Relaxed crystal structures

ZnAl2SiAs4 (I-4), relaxed in r2SCAN+rVV10:
{"group": "I-4", "cell": {"a": 5.598, "c": 11.205}, "sites": [["Al", "2a", 0, 0, 0], ["Si", "2b", 0, 0, 0.5], ["Al", "2c", 0, 0.5, 0.25], ["Zn", "2d", 0, 0.5, 0.75], ["As", "8g", 0.2584, 0.2574, 0.1238]]}
